Relaxed point defects in Co6Al19 (C2/m)

Each is one defect in a periodic cell, named by the atoms that it adds and removes. Nearby atoms may have rearranged, and its site needn't be the most stable one. Unless it was free, the lattice is the bulk crystal's, which may come from another functional.

One interstitial N atom (Al76Co24N), relaxed in r2SCAN with the lattice free:
101
Lattice="-7.531 4.0274 -0.0009 3.8811 -8.0699 -11.7043 -7.5372 -12.0936 -0.0159" pbc="T T T"
Co -2.217 -16.141 -11.533
Co -5.086 -12.12 -11.539
Co -2.245 -8.026 -11.525
Co 2.493 -8.014 -11.523
Al -7.419 -12.103 -11.413
Al 0.116 -8.11 -11.366
Al -6.031 -17.874 -10.452
Al -6.034 -14.391 -10.449
Al -8.828 -14.341 -10.4
Al -1.286 -13.871 -10.4
Al -1.311 -10.303 -10.382
Al -6.038 -9.786 -10.444
Al -6.004 -6.351 -10.407
Al -1.302 -5.829 -10.393
Al -3.912 -16.136 -9.753
Al -3.331 -12.098 -9.696
Al -3.899 -8.069 -9.742
Al -3.312 -4.03 -9.685
Al -5.844 -12.093 -9.21
Al 1.699 -8.074 -9.192
Al -8.929 -12.095 -8.972
Al -1.382 -8.07 -8.959
Al -7.394 -16.126 -8.56
Al -7.403 -8.059 -8.563
Co -7.374 -13.898 -8.451
Co -7.379 -10.296 -8.437
Co 0.149 -9.865 -8.381
Co 0.156 -6.258 -8.44
Al -9.805 -14.33 -7.793
Al -5.048 -14.334 -7.847
Al -2.272 -10.296 -7.766
Al -9.8 -9.869 -7.779
Al -5.052 -9.854 -7.836
Al -5.051 -6.281 -7.81
Al -2.271 -5.841 -7.775
Al -5.053 -1.796 -7.831
Co -10.982 -12.096 -7.427
Co -3.45 -8.071 -7.407
Co -3.903 -12.099 -7.272
Co -3.902 -4.04 -7.273
Al -6.447 -12.097 -6.804
Al -6.45 -4.04 -6.789
Al -7.446 -14.556 -6.154
Al -9.016 -12.098 -6.148
Al -7.438 -9.632 -6.145
Al -1.479 -8.088 -6.134
Al -7.436 -6.515 -6.125
Al 0.08 -5.609 -6.143
Al -11.278 -10.542 -5.599
Al -3.738 -9.645 -5.59
Al -9.7 -8.076 -5.597
Al -3.727 -6.499 -5.584
Al -2.168 -4.02 -5.594
Al -3.742 -1.565 -5.603
Al -4.737 -12.104 -4.939
Al -4.729 -4.041 -4.94
Co -7.281 -12.103 -4.471
Co -7.276 -4.041 -4.455
Co -7.734 -8.078 -4.317
Co -0.197 -4.037 -4.321
Al -8.915 -10.305 -3.966
Al -1.376 -6.267 -3.952
Al -8.911 -5.845 -3.952
Al -1.376 -1.812 -3.962
Al -6.132 -14.347 -3.907
Al -6.136 -9.867 -3.897
Al -6.125 -6.284 -3.897
Al -6.127 -1.8 -3.919
Co -11.337 -9.878 -3.308
Co -11.341 -6.276 -3.293
Co -3.803 -5.85 -3.287
Co -3.797 -2.243 -3.346
Al -3.791 -8.075 -3.184
Al -3.776 -0.022 -3.165
Al -9.786 -8.079 -2.773
Al -2.265 -4.038 -2.769
Al -12.871 -8.081 -2.534
Al -5.346 -4.034 -2.535
Al -7.854 -12.103 -2.048
Al -7.272 -8.065 -1.991
Al -7.866 -4.05 -2.043
Al -7.279 -0.011 -1.987
Al -9.898 -10.331 -1.344
Al -5.151 -9.811 -1.294
Al -5.154 -6.327 -1.291
Al -9.887 -5.833 -1.344
Al -9.876 -2.251 -1.336
Al -2.336 -1.805 -1.346
Al -5.174 -1.73 -1.321
Al -5.141 1.705 -1.285
Al -3.764 -3.998 -0.362
Al -11.296 -8.071 -0.332
Co -13.63 -8.054 -0.206
Co -8.967 -8.061 -0.21
Co -6.14 -4.094 -0.204
Co -8.933 -0.054 -0.203
Al -7.528 -10.072 -0.025
Al -7.538 -6.059 -0.015
Al -7.51 -2.037 -0.014
N -3.764 -2.019 -0.012
Al -7.55 2.027 -0.01
